Relaxed structures from a DFT study of Ru substituting for Al at the Σ3 (112)[1-10] symmetric tilt grain boundary in CsCl-type RuAl

They can include metastable forms and reference structures, such as a clean host or a free molecule. Learned potentials proposed many of the starting structures, and made any amorphous part.

A periodic cell (Al87Ru89), relaxed in r2SCAN with the first 24 atoms held:
176
Lattice="8.4373 5.1668 0 -8.4373 5.1668 0 0 0 27.0687" pbc="T T T"
Al 1.055 0.953 0
Ru -3.164 3.517 0
Ru 1.055 3.517 0
Ru 5.273 3.517 0
Al -3.164 6.119 0
Al 1.055 6.119 0
Al 5.273 6.119 0
Ru 1.055 8.684 0
Ru -5.273 5.135 1.256
Ru -1.054 5.135 1.256
Ru 3.164 5.135 1.256
Ru 7.382 5.135 1.256
Al -1.054 2.572 1.362
Al 3.164 2.572 1.362
Al -1.055 7.739 1.362
Al 3.164 7.739 1.362
Al -1.054 2.572 25.707
Al 3.164 2.572 25.707
Al -1.055 7.739 25.707
Al 3.164 7.739 25.707
Ru -5.273 5.135 25.813
Ru -1.054 5.135 25.813
Ru 3.164 5.135 25.813
Ru 7.382 5.135 25.813
Ru 1.053 1.679 2.456
Al -3.165 4.268 2.514
Al 1.053 4.268 2.515
Al 5.272 4.268 2.516
Ru -3.167 6.847 2.455
Ru 1.054 6.847 2.455
Ru 5.272 6.846 2.456
Al 1.053 9.435 2.516
Al -1.056 0.875 3.744
Ru -5.273 3.453 3.736
Ru -1.056 3.453 3.736
Ru 3.162 3.453 3.736
Al -5.275 6.042 3.744
Al -1.056 6.04 3.736
Al 3.162 6.042 3.744
Ru -1.056 8.62 3.735
Al -3.164 2.571 4.919
Al 1.052 2.571 4.919
Ru -7.383 5.162 4.929
Ru -3.164 5.162 4.926
Ru 1.053 5.162 4.927
Ru 5.272 5.162 4.929
Al -3.167 7.738 4.918
Al 1.055 7.738 4.918
Ru -1.055 1.735 6.167
Al -5.271 4.324 6.166
Al -1.055 4.318 6.167
Al 3.161 4.324 6.165
Ru -5.276 6.905 6.168
Ru -1.056 6.899 6.153
Ru 3.165 6.905 6.168
Al -1.055 9.486 6.164
Al 1.053 0.849 7.366
Ru -3.165 3.432 7.364
Ru 1.057 3.431 7.365
Ru 5.268 3.435 7.358
Al -3.162 6.016 7.36
Al 1.053 6.016 7.36
Al 5.276 6.016 7.366
Ru 1.061 8.601 7.359
Al -1.054 2.594 8.611
Al 3.169 2.6 8.614
Ru -5.269 5.176 8.598
Ru -1.054 5.168 8.597
Ru 3.16 5.177 8.598
Ru 7.382 5.162 8.595
Al -1.054 7.75 8.567
Al 3.162 7.767 8.614
Ru 1.062 1.721 9.8
Al -3.159 4.3 9.786
Al 1.052 4.3 9.787
Al 5.271 4.301 9.783
Ru -3.152 6.894 9.794
Ru 1.044 6.893 9.795
Ru 5.268 6.888 9.8
Al 1.059 9.468 9.784
Al -1.054 0.911 10.986
Al -1.054 6.046 11.011
Al -5.267 6.08 11.012
Al 3.159 6.08 11.013
Ru -5.271 3.506 11.077
Ru -1.054 3.489 11.086
Ru 3.163 3.507 11.077
Ru -1.055 8.636 11.056
Al -3.166 2.605 12.172
Al 1.058 2.605 12.172
Al -3.187 7.77 12.172
Al 1.078 7.77 12.172
Ru -7.453 5.199 12.261
Ru -3.166 5.21 12.272
Ru 1.055 5.209 12.273
Ru 5.345 5.197 12.262
Ru -1.053 1.633 13.534
Al -5.303 4.238 13.533
Al -1.057 4.244 13.533
Al 3.191 4.238 13.534
Ru -5.311 6.815 13.534
Ru 3.199 6.816 13.533
Ru -1.057 6.889 13.533
Ru -1.053 9.372 13.533
Ru -7.455 5.202 14.806
Ru -3.167 5.212 14.795
Ru 1.053 5.212 14.794
Ru 5.344 5.2 14.805
Al -3.166 2.607 14.894
Al 1.058 2.608 14.894
Al -3.187 7.772 14.894
Al 1.077 7.773 14.894
Ru -5.271 3.508 15.989
Ru -1.054 3.491 15.98
Ru 3.163 3.509 15.989
Ru -1.055 8.639 16.011
Al -1.055 0.913 16.083
Al -1.055 6.048 16.056
Al -5.268 6.082 16.056
Al 3.158 6.082 16.055
Ru 1.061 1.723 17.267
Al -3.159 4.302 17.282
Al 1.053 4.301 17.281
Al 5.272 4.303 17.284
Ru -3.152 6.895 17.272
Ru 1.043 6.896 17.272
Ru 5.266 6.89 17.266
Al 1.059 9.47 17.283
Al -1.055 2.596 18.457
Al 3.167 2.601 18.454
Ru -5.268 5.177 18.469
Ru -1.054 5.17 18.47
Ru 3.161 5.178 18.47
Ru 7.383 5.164 18.472
Al -1.055 7.753 18.5
Al 3.16 7.769 18.454
Al 1.054 0.85 19.701
Ru -3.166 3.432 19.703
Ru 1.055 3.432 19.703
Ru 5.267 3.435 19.709
Al -3.162 6.017 19.707
Al 1.054 6.017 19.708
Al 5.276 6.017 19.702
Ru 1.059 8.602 19.708
Ru -1.054 1.736 20.902
Al -5.272 4.325 20.902
Al -1.056 4.319 20.901
Al 3.159 4.325 20.903
Ru -5.275 6.906 20.901
Ru -1.055 6.9 20.915
Ru 3.167 6.906 20.901
Al -1.056 9.486 20.904
Al -3.163 2.571 22.15
Al 1.054 2.571 22.149
Ru -7.384 5.163 22.139
Ru -3.165 5.162 22.142
Ru 1.052 5.162 22.142
Ru 5.271 5.162 22.139
Al 1.056 7.738 22.15
Al -3.167 7.738 22.15
Al -1.057 0.874 23.324
Ru -5.273 3.453 23.333
Ru -1.055 3.453 23.333
Ru 3.163 3.453 23.334
Al -5.276 6.042 23.324
Al -1.057 6.039 23.332
Al 3.161 6.042 23.324
Ru -1.056 8.619 23.334
Ru 1.053 1.679 24.614
Al -3.164 4.267 24.554
Al 1.054 4.268 24.553
Al 5.273 4.268 24.552
Ru -3.167 6.846 24.615
Ru 1.054 6.847 24.615
Ru 5.272 6.845 24.613
Al 1.054 9.434 24.552

A periodic cell (Al87Ru89), relaxed in r2SCAN with the first 24 atoms held:
176
Lattice="8.4373 5.1668 0 -8.4373 5.1668 0 0 0 27.0687" pbc="T T T"
Al 1.055 0.953 0
Ru -3.164 3.517 0
Ru 1.055 3.517 0
Ru 5.273 3.517 0
Al -3.164 6.119 0
Al 1.055 6.119 0
Al 5.273 6.119 0
Ru 1.055 8.684 0
Ru -5.273 5.135 1.256
Ru -1.054 5.135 1.256
Ru 3.164 5.135 1.256
Ru 7.382 5.135 1.256
Al -1.054 2.572 1.362
Al 3.164 2.572 1.362
Al -1.055 7.739 1.362
Al 3.164 7.739 1.362
Al -1.054 2.572 25.707
Al 3.164 2.572 25.707
Al -1.055 7.739 25.707
Al 3.164 7.739 25.707
Ru -5.273 5.135 25.813
Ru -1.054 5.135 25.813
Ru 3.164 5.135 25.813
Ru 7.382 5.135 25.813
Ru 1.052 1.686 2.455
Al -3.165 4.274 2.514
Al 1.052 4.275 2.517
Al 5.272 4.275 2.519
Ru -3.166 6.853 2.455
Ru 1.053 6.852 2.455
Ru 5.272 6.853 2.457
Al 1.054 9.441 2.517
Al -1.056 0.886 3.746
Ru -5.272 3.463 3.736
Ru -1.058 3.463 3.737
Ru 3.162 3.464 3.736
Al -5.277 6.053 3.744
Al -1.055 6.052 3.744
Al 3.162 6.053 3.746
Ru -1.055 8.631 3.736
Al -3.165 2.585 4.928
Al 1.051 2.584 4.919
Ru -7.383 5.175 4.931
Ru -3.165 5.177 4.924
Ru 1.054 5.175 4.931
Ru 5.272 5.177 4.934
Al -3.165 7.755 4.924
Al 1.057 7.751 4.919
Ru -1.054 1.755 6.172
Al -5.27 4.342 6.169
Al -1.058 4.343 6.169
Al 3.166 4.34 6.17
Ru -5.276 6.924 6.165
Ru -1.053 6.925 6.164
Ru 3.163 6.921 6.173
Al -1.057 9.507 6.17
Al 1.061 0.872 7.368
Ru -3.163 3.462 7.373
Ru 1.049 3.458 7.359
Ru 5.274 3.451 7.378
Al -3.163 6.047 7.35
Al 1.048 6.039 7.368
Al 5.274 6.041 7.367
Ru 1.062 8.624 7.359
Al -1.057 2.629 8.611
Al 3.164 2.627 8.601
Ru -5.246 5.218 8.604
Ru -1.082 5.218 8.604
Ru 3.156 5.195 8.606
Ru 7.392 5.195 8.607
Al -1.053 7.794 8.601
Al 3.168 7.796 8.611
Ru 1.061 1.767 9.798
Al -3.164 4.341 9.808
Al 1.016 4.345 9.76
Al 5.274 4.351 9.789
Ru 1.05 6.933 9.799
Ru 5.274 6.924 9.804
Al 1.096 9.511 9.76
Ru -3.164 6.958 9.873
Al -1.046 0.945 10.992
Al -5.285 6.088 11.026
Al -1.043 6.089 11.027
Al 3.157 6.111 10.992
Ru -5.267 3.523 11.082
Ru -1.06 3.525 11.08
Ru 3.117 3.514 11.063
Ru -1.006 8.682 11.063
Al 1.025 2.603 12.185
Al -3.164 2.682 12.177
Ru 5.274 5.267 12.243
Al 1.084 7.769 12.185
Ru -7.408 5.203 12.264
Ru 1.08 5.203 12.264
Ru -3.166 5.279 12.3
Ru -3.165 7.95 12.26
Ru -1.09 1.635 13.515
Al -5.294 4.223 13.531
Al -1.038 4.225 13.53
Ru -5.304 6.822 13.523
Ru -1.027 6.824 13.523
Ru 3.197 6.801 13.514
Al 3.181 4.208 13.554
Al -1.075 9.376 13.554
Ru -3.167 5.135 14.802
Ru 5.271 5.133 14.824
Ru -7.402 5.167 14.791
Ru 1.069 5.167 14.79
Al -3.163 2.53 14.894
Al 1.042 2.558 14.899
Al -3.163 7.703 14.867
Al 1.068 7.725 14.899
Al -1.062 0.87 16.04
Ru 3.158 3.447 15.998
Ru -5.265 3.464 15.978
Ru -1.062 3.465 15.978
Al -5.285 6.033 16.034
Al -1.045 6.033 16.034
Al 3.17 6.036 16.04
Ru -1.047 8.615 15.999
Ru -3.165 6.846 17.25
Ru 1.05 1.685 17.272
Al -3.162 4.256 17.293
Al 1.05 4.263 17.275
Al 5.275 4.256 17.281
Ru 5.273 6.848 17.269
Ru 1.059 6.851 17.27
Al 1.063 9.43 17.276
Al -1.058 2.573 18.45
Al 3.166 7.74 18.45
Al 3.165 2.568 18.454
Ru -5.274 5.15 18.46
Ru -1.053 5.15 18.461
Ru 3.162 5.145 18.462
Ru 7.385 5.146 18.462
Al -1.058 7.735 18.454
Al 1.055 0.824 19.704
Ru -3.165 3.406 19.705
Ru 1.053 3.408 19.698
Ru 5.272 3.405 19.701
Al -3.164 5.991 19.697
Al 1.055 5.991 19.704
Al 5.273 5.987 19.701
Ru 1.054 8.575 19.698
Ru -1.055 1.718 20.897
Al -5.275 4.303 20.895
Al -1.056 4.304 20.896
Al 3.162 4.303 20.896
Ru -5.273 6.884 20.899
Ru -1.055 6.885 20.898
Ru 3.164 6.885 20.897
Al -1.056 9.47 20.896
Al -3.165 2.553 22.149
Al 1.054 2.554 22.146
Ru -7.384 5.144 22.137
Ru -3.166 5.145 22.135
Ru 1.053 5.144 22.137
Ru 5.272 5.144 22.136
Al -3.164 7.721 22.147
Al 1.055 7.721 22.145
Al -1.057 0.864 23.321
Ru -5.274 3.441 23.33
Ru -1.056 3.441 23.329
Ru 3.163 3.441 23.33
Al -5.275 6.03 23.323
Al -1.058 6.03 23.323
Al 3.162 6.03 23.321
Ru -1.055 8.608 23.329
Ru 1.053 1.671 24.613
Al -3.165 4.26 24.55
Al 1.054 4.259 24.551
Al 5.273 4.26 24.55
Ru -3.166 6.839 24.613
Ru 1.053 6.837 24.612
Ru 5.272 6.838 24.614
Al 1.054 9.425 24.552

A periodic cell (Al87Ru89), relaxed in r2SCAN with the first 24 atoms held:
176
Lattice="8.4373 5.1668 0 -8.4373 5.1668 0 0 0 27.0687" pbc="T T T"
Al 1.055 0.953 0
Ru -3.164 3.517 0
Ru 1.055 3.517 0
Ru 5.273 3.517 0
Al -3.164 6.119 0
Al 1.055 6.119 0
Al 5.273 6.119 0
Ru 1.055 8.684 0
Ru -5.273 5.135 1.256
Ru -1.054 5.135 1.256
Ru 3.164 5.135 1.256
Ru 7.382 5.135 1.256
Al -1.054 2.572 1.362
Al 3.164 2.572 1.362
Al -1.055 7.739 1.362
Al 3.164 7.739 1.362
Al -1.054 2.572 25.707
Al 3.164 2.572 25.707
Al -1.055 7.739 25.707
Al 3.164 7.739 25.707
Ru -5.273 5.135 25.813
Ru -1.054 5.135 25.813
Ru 3.164 5.135 25.813
Ru 7.382 5.135 25.813
Ru 1.052 1.679 2.454
Al -3.166 4.268 2.515
Al 1.055 4.268 2.515
Al 5.272 4.267 2.517
Ru -3.166 6.846 2.457
Ru 1.054 6.847 2.456
Ru 5.272 6.846 2.454
Al 1.053 9.435 2.517
Al -1.057 0.874 3.745
Ru -5.275 3.454 3.737
Ru -1.056 3.451 3.728
Ru 3.163 3.454 3.737
Al -5.279 6.043 3.745
Al -1.056 6.041 3.743
Al 3.165 6.043 3.745
Ru -1.055 8.618 3.74
Al -3.163 2.571 4.918
Al 1.052 2.572 4.918
Ru -7.384 5.161 4.933
Ru -3.168 5.164 4.925
Ru 1.057 5.164 4.925
Ru 5.274 5.161 4.933
Al -3.164 7.74 4.925
Al 1.054 7.739 4.926
Al -1.054 4.317 6.14
Ru -1.054 1.733 6.168
Al -5.273 4.325 6.172
Al 3.163 4.326 6.172
Ru -5.278 6.908 6.165
Ru -1.055 6.896 6.171
Ru 3.168 6.908 6.165
Al -1.054 9.486 6.174
Al 1.053 0.852 7.368
Ru -3.149 3.444 7.358
Ru 1.042 3.443 7.359
Ru 5.267 3.433 7.376
Al -3.165 6.021 7.353
Al 1.057 6.021 7.354
Al 5.275 6.019 7.368
Ru 1.062 8.6 7.377
Al -1.054 2.594 8.604
Al 3.139 2.621 8.6
Ru -5.262 5.199 8.603
Ru -1.055 5.175 8.595
Ru 3.154 5.198 8.604
Ru 7.383 5.166 8.614
Al -1.053 7.762 8.606
Al 3.192 7.788 8.599
Ru 1.042 1.73 9.801
Al -3.154 4.302 9.782
Al 1.046 4.303 9.783
Al 5.262 4.311 9.789
Ru -3.163 6.896 9.79
Ru 1.055 6.897 9.792
Ru 5.287 6.896 9.802
Al 1.068 9.479 9.788
Al -1.054 0.893 11.026
Al -5.29 6.083 11.009
Al 3.181 6.083 11.01
Ru -5.266 3.5 11.075
Ru -1.056 3.475 11.078
Ru 3.157 3.5 11.075
Ru -1.057 6.056 11.096
Ru -1.053 8.652 11.075
Al -3.17 2.596 12.184
Al 1.059 2.598 12.184
Al -3.171 7.776 12.175
Al 1.062 7.778 12.176
Ru -7.39 5.205 12.271
Ru -3.192 5.206 12.258
Ru 1.079 5.209 12.259
Ru 5.278 5.204 12.271
Ru -1.056 1.677 13.537
Al -1.057 4.246 13.524
Ru -5.265 6.805 13.529
Ru 3.153 6.804 13.53
Al -1.057 9.423 13.545
Al -5.301 4.204 13.552
Al 3.188 4.204 13.55
Ru -1.056 6.869 13.55
Ru -7.389 5.203 14.805
Ru -3.171 5.192 14.785
Ru 1.057 5.192 14.785
Ru 5.274 5.203 14.805
Al -3.169 2.596 14.901
Al 1.06 2.596 14.901
Al -3.148 7.76 14.901
Al 1.04 7.76 14.901
Ru -5.281 3.48 15.993
Ru -1.054 3.492 15.984
Ru 3.173 3.481 15.993
Ru -1.054 8.669 16.008
Al -1.056 0.908 16.057
Al -5.274 6.062 16.052
Al -1.056 6.072 16.05
Al 3.162 6.062 16.051
Ru 1.055 1.717 17.276
Al -3.166 4.294 17.273
Al 1.059 4.294 17.273
Al 5.275 4.293 17.286
Ru -3.166 6.879 17.274
Ru 1.054 6.88 17.274
Ru 5.271 6.884 17.277
Al 1.056 9.46 17.287
Al -1.056 2.602 18.454
Al 3.164 2.598 18.459
Ru -5.272 5.173 18.468
Ru -1.054 5.175 18.464
Ru 3.164 5.174 18.467
Ru 7.383 5.178 18.473
Al -1.056 7.766 18.46
Al 3.16 7.765 18.459
Al 1.057 0.847 19.708
Ru -3.166 3.431 19.701
Ru 1.053 3.432 19.702
Ru 5.272 3.43 19.706
Al -3.163 6.013 19.706
Al 1.054 6.013 19.706
Al 5.272 6.013 19.708
Ru 1.052 8.598 19.707
Ru -1.055 1.738 20.901
Al -5.275 4.321 20.9
Al -1.057 4.322 20.898
Al 3.161 4.322 20.9
Ru -5.273 6.904 20.902
Ru -1.055 6.903 20.902
Ru 3.163 6.903 20.902
Al -1.057 9.488 20.903
Al -3.165 2.569 22.148
Al 1.055 2.569 22.148
Ru -7.384 5.16 22.14
Ru -3.166 5.159 22.139
Ru 1.052 5.159 22.139
Ru 5.27 5.159 22.14
Al -3.164 7.735 22.15
Al 1.054 7.735 22.15
Al -1.058 0.873 23.324
Ru -5.274 3.452 23.332
Ru -1.055 3.451 23.331
Ru 3.163 3.452 23.332
Al -5.276 6.041 23.325
Al -1.058 6.04 23.324
Al 3.16 6.041 23.325
Ru -1.055 8.618 23.333
Ru 1.053 1.678 24.614
Al -3.164 4.266 24.553
Al 1.054 4.266 24.552
Al 5.273 4.266 24.553
Ru -3.166 6.844 24.614
Ru 1.053 6.844 24.615
Ru 5.271 6.844 24.614
Al 1.054 9.433 24.553

A periodic cell (Al87Ru89, net moment 2.4 μB), relaxed in r2SCAN with the first 24 atoms held:
176
Lattice="8.4373 5.1668 0 -8.4373 5.1668 0 0 0 27.0687" pbc="T T T"
Al 1.055 0.953 0
Ru -3.164 3.517 0
Ru 1.055 3.517 0
Ru 5.273 3.517 0
Al -3.164 6.119 0
Al 1.055 6.119 0
Al 5.273 6.119 0
Ru 1.055 8.684 0
Ru -5.273 5.135 1.256
Ru -1.054 5.135 1.256
Ru 3.164 5.135 1.256
Ru 7.382 5.135 1.256
Al -1.054 2.572 1.362
Al 3.164 2.572 1.362
Al -1.055 7.739 1.362
Al 3.164 7.739 1.362
Al -1.054 2.572 25.707
Al 3.164 2.572 25.707
Al -1.055 7.739 25.707
Al 3.164 7.739 25.707
Ru -5.273 5.135 25.813
Ru -1.054 5.135 25.813
Ru 3.164 5.135 25.813
Ru 7.382 5.135 25.813
Ru 1.052 1.684 2.455
Al -3.165 4.272 2.514
Al 1.052 4.273 2.516
Al 5.272 4.273 2.518
Ru -3.166 6.851 2.455
Ru 1.053 6.851 2.455
Ru 5.272 6.851 2.457
Al 1.054 9.439 2.516
Al -1.056 0.883 3.746
Ru -5.272 3.461 3.736
Ru -1.058 3.461 3.737
Ru 3.162 3.462 3.736
Al -1.055 6.05 3.744
Al 3.162 6.05 3.745
Al -5.277 6.05 3.744
Ru -1.055 8.628 3.736
Al -3.165 2.58 4.926
Al 1.052 2.58 4.919
Ru -7.383 5.171 4.93
Ru -3.165 5.172 4.923
Ru 1.054 5.171 4.93
Ru 5.273 5.172 4.933
Al -3.165 7.75 4.923
Al 1.056 7.747 4.919
Ru -1.054 1.75 6.171
Al -5.271 4.337 6.168
Al -1.057 4.338 6.168
Al 3.166 4.335 6.17
Ru -5.275 6.919 6.165
Ru -1.054 6.919 6.164
Ru 3.163 6.916 6.171
Al -1.057 9.502 6.17
Al -3.163 6.035 7.347
Al 1.06 0.865 7.366
Ru 5.274 3.442 7.377
Ru -3.163 3.453 7.369
Ru 1.05 3.451 7.359
Al 1.048 6.032 7.366
Al 5.274 6.032 7.365
Ru 1.061 8.618 7.359
Al -1.056 2.623 8.612
Al 3.162 2.62 8.602
Ru -5.25 5.209 8.602
Ru -1.078 5.209 8.602
Ru 3.157 5.191 8.604
Ru 7.391 5.191 8.605
Al -1.05 7.787 8.602
Al 3.167 7.79 8.612
Ru 1.057 1.754 9.797
Al -3.163 4.326 9.799
Al 1.022 4.332 9.764
Al 5.274 4.341 9.79
Ru 1.053 6.92 9.797
Ru 5.274 6.912 9.8
Al 1.09 9.498 9.764
Ru -3.164 6.942 9.86
Al -1.05 0.933 11.002
Al -5.287 6.082 11.023
Al -1.04 6.083 11.025
Al 3.161 6.099 11.001
Ru -5.266 3.515 11.083
Ru -1.061 3.516 11.081
Ru 3.13 3.512 11.061
Ru -1.019 8.68 11.061
Al -3.164 2.644 12.176
Al 1.031 2.601 12.179
Ru 5.274 5.241 12.246
Al 1.077 7.768 12.179
Ru -7.401 5.201 12.266
Ru -3.166 5.239 12.289
Ru 1.073 5.2 12.266
Ru -3.164 7.859 12.261
Ru -1.078 1.645 13.525
Al -5.289 4.226 13.536
Al -1.042 4.227 13.534
Al 3.182 4.222 13.545
Ru -5.302 6.831 13.528
Ru -1.029 6.832 13.529
Ru 3.184 6.811 13.524
Al -1.076 9.389 13.544
Ru 5.271 5.149 14.822
Ru -7.402 5.182 14.791
Ru -3.166 5.151 14.802
Ru 1.069 5.181 14.79
Al -3.163 2.549 14.894
Al 1.044 2.575 14.898
Al -3.163 7.72 14.89
Al 1.066 7.742 14.898
Al -1.063 0.88 16.046
Ru -5.266 3.471 15.983
Ru -1.06 3.471 15.982
Ru 3.158 3.46 15.997
Al -5.282 6.041 16.04
Al -1.048 6.041 16.04
Al 3.17 6.046 16.045
Ru -1.047 8.628 15.997
Ru 1.051 1.694 17.271
Al -3.162 4.266 17.29
Al 1.05 4.271 17.276
Al 5.275 4.267 17.283
Ru -3.165 6.855 17.26
Ru 1.057 6.86 17.27
Ru 5.273 6.859 17.271
Al 1.062 9.438 17.277
Al -1.057 2.581 18.452
Al 3.164 2.577 18.455
Ru -5.273 5.157 18.462
Ru -1.054 5.157 18.463
Ru 3.162 5.154 18.464
Ru 7.385 5.154 18.464
Al -1.056 7.744 18.455
Al 3.165 7.747 18.452
Al 1.056 0.83 19.704
Ru -3.165 3.413 19.705
Ru 1.053 3.415 19.7
Ru 5.272 3.412 19.702
Al -3.164 5.996 19.701
Al 1.055 5.997 19.704
Al 5.273 5.994 19.702
Ru 1.054 8.582 19.7
Ru -1.055 1.723 20.898
Al -5.275 4.308 20.897
Al -1.056 4.308 20.897
Al 3.161 4.308 20.897
Ru -5.273 6.89 20.9
Ru -1.055 6.89 20.899
Ru 3.164 6.89 20.898
Al -1.056 9.475 20.897
Al -3.164 2.557 22.149
Al 1.054 2.558 22.146
Ru -7.384 5.148 22.138
Ru -3.166 5.149 22.137
Ru 1.053 5.149 22.138
Ru 5.272 5.148 22.136
Al -3.164 7.724 22.148
Al 1.055 7.725 22.146
Al -1.057 0.866 23.322
Ru -5.274 3.444 23.33
Ru -1.056 3.443 23.33
Ru 3.163 3.443 23.331
Al -5.275 6.033 23.324
Al -1.058 6.033 23.323
Al 3.162 6.033 23.322
Ru -1.055 8.61 23.33
Ru 1.053 1.672 24.613
Al -3.165 4.262 24.551
Al 1.054 4.261 24.552
Al 5.273 4.261 24.55
Ru -3.166 6.84 24.614
Ru 1.053 6.839 24.613
Ru 5.272 6.84 24.614
Al 1.054 9.428 24.552

A periodic cell (Al87Ru89, net moment 2.8 μB), relaxed in r2SCAN with the first 24 atoms held:
176
Lattice="8.4373 5.1668 0 -8.4373 5.1668 0 0 0 27.0687" pbc="T T T"
Al 1.055 0.953 0
Ru -3.164 3.517 0
Ru 1.055 3.517 0
Ru 5.273 3.517 0
Al -3.164 6.119 0
Al 1.055 6.119 0
Al 5.273 6.119 0
Ru 1.055 8.684 0
Ru -5.273 5.135 1.256
Ru -1.054 5.135 1.256
Ru 3.164 5.135 1.256
Ru 7.382 5.135 1.256
Al -1.054 2.572 1.362
Al 3.164 2.572 1.362
Al -1.055 7.739 1.362
Al 3.164 7.739 1.362
Al -1.054 2.572 25.707
Al 3.164 2.572 25.707
Al -1.055 7.739 25.707
Al 3.164 7.739 25.707
Ru -5.273 5.135 25.813
Ru -1.054 5.135 25.813
Ru 3.164 5.135 25.813
Ru 7.382 5.135 25.813
Ru 1.053 1.68 2.454
Al -3.166 4.269 2.515
Al 1.055 4.269 2.515
Al 5.272 4.268 2.517
Ru -3.166 6.847 2.456
Ru 1.054 6.848 2.455
Ru 5.272 6.847 2.454
Al 1.053 9.436 2.516
Al -1.056 0.875 3.745
Ru -5.275 3.455 3.737
Ru -1.056 3.452 3.726
Ru 3.163 3.455 3.737
Al -5.278 6.044 3.744
Al -1.056 6.043 3.743
Al 3.165 6.044 3.744
Ru -1.056 8.62 3.739
Al -3.163 2.573 4.918
Al 1.052 2.574 4.918
Ru -7.384 5.163 4.932
Ru -3.168 5.166 4.925
Ru 1.057 5.166 4.926
Ru 5.273 5.162 4.932
Al -3.164 7.741 4.924
Al 1.053 7.741 4.925
Al -1.055 4.319 6.133
Ru -1.055 1.737 6.168
Al -5.272 4.327 6.172
Al 3.162 4.328 6.171
Ru -5.278 6.911 6.165
Ru -1.055 6.9 6.169
Ru 3.168 6.91 6.165
Al -1.055 9.489 6.172
Al 1.053 0.855 7.367
Ru -3.149 3.447 7.359
Ru 1.041 3.446 7.36
Ru 5.267 3.437 7.374
Al -3.168 6.024 7.354
Al 1.059 6.024 7.355
Al 5.274 6.023 7.367
Ru 1.062 8.603 7.375
Al -1.054 2.597 8.606
Al 3.137 2.621 8.6
Ru -5.267 5.196 8.603
Ru -1.055 5.177 8.585
Ru 3.157 5.196 8.604
Ru 7.382 5.174 8.609
Al -1.054 7.772 8.603
Al 3.193 7.788 8.599
Ru 1.044 1.731 9.802
Al -3.162 4.304 9.788
Al 1.053 4.304 9.789
Al 5.266 4.314 9.79
Ru -3.168 6.901 9.792
Ru 1.06 6.901 9.793
Ru 5.285 6.897 9.803
Al 1.064 9.481 9.789
Al -1.054 0.893 11.024
Ru -1.055 6.047 11.038
Al -5.286 6.08 11.011
Al 3.177 6.08 11.012
Ru -5.272 3.498 11.077
Ru -1.056 3.477 11.08
Ru 3.163 3.498 11.077
Ru -1.054 8.655 11.074
Al -3.171 2.604 12.183
Al 1.06 2.605 12.182
Al -3.167 7.778 12.181
Al 1.058 7.78 12.182
Ru -7.387 5.211 12.275
Ru -3.186 5.211 12.272
Ru 1.074 5.213 12.273
Ru 5.275 5.21 12.274
Ru -1.057 1.672 13.537
Al -1.057 4.247 13.529
Ru -5.272 6.805 13.532
Ru 3.16 6.804 13.532
Ru -1.057 6.859 13.541
Al -1.057 9.415 13.541
Al -5.299 4.203 13.551
Al 3.185 4.203 13.55
Ru -7.39 5.197 14.804
Ru -3.177 5.186 14.796
Ru 1.062 5.186 14.796
Ru 5.274 5.197 14.804
Al -3.167 2.591 14.903
Al 1.058 2.59 14.903
Al -3.151 7.753 14.9
Al 1.042 7.753 14.9
Ru -5.281 3.477 15.996
Ru -1.054 3.491 15.987
Ru 3.173 3.478 15.996
Al -1.056 6.069 16.045
Ru -1.054 8.665 16.004
Al -1.056 0.906 16.056
Al -5.275 6.059 16.054
Al 3.163 6.059 16.053
Ru 1.054 1.713 17.278
Al -3.166 4.289 17.279
Al 1.06 4.29 17.28
Al 5.275 4.29 17.287
Ru -3.164 6.877 17.276
Ru 1.053 6.877 17.276
Ru 5.271 6.88 17.278
Al 1.056 9.457 17.288
Al -1.056 2.599 18.456
Al 3.164 2.595 18.459
Ru -5.273 5.171 18.469
Ru -1.054 5.173 18.463
Ru 3.165 5.171 18.469
Ru 7.383 5.176 18.473
Al -1.056 7.764 18.459
Al 3.16 7.762 18.46
Al 1.056 0.844 19.709
Ru -3.166 3.428 19.704
Ru 1.053 3.429 19.704
Ru 5.272 3.428 19.707
Al -3.163 6.01 19.707
Al 1.054 6.01 19.707
Al 5.272 6.011 19.709
Ru 1.052 8.595 19.708
Ru -1.055 1.736 20.902
Al -5.275 4.32 20.901
Al -1.057 4.321 20.898
Al 3.162 4.32 20.901
Ru -5.273 6.902 20.903
Ru -1.055 6.902 20.902
Ru 3.163 6.902 20.903
Al -1.057 9.487 20.903
Al -3.165 2.567 22.149
Al 1.055 2.567 22.149
Ru -7.384 5.158 22.141
Ru -3.166 5.157 22.14
Ru 1.052 5.157 22.14
Ru 5.27 5.158 22.141
Al -3.164 7.733 22.151
Al 1.054 7.733 22.151
Al -1.058 0.872 23.325
Ru -1.055 3.45 23.331
Ru -5.274 3.451 23.333
Ru 3.163 3.45 23.332
Al -5.276 6.04 23.325
Al -1.058 6.039 23.324
Al 3.16 6.04 23.325
Ru -1.055 8.617 23.333
Ru 1.053 1.677 24.614
Al -3.164 4.265 24.553
Al 1.054 4.265 24.553
Al 5.273 4.265 24.553
Ru -3.165 6.843 24.615
Ru 1.052 6.843 24.615
Ru 5.271 6.843 24.614
Al 1.054 9.432 24.553
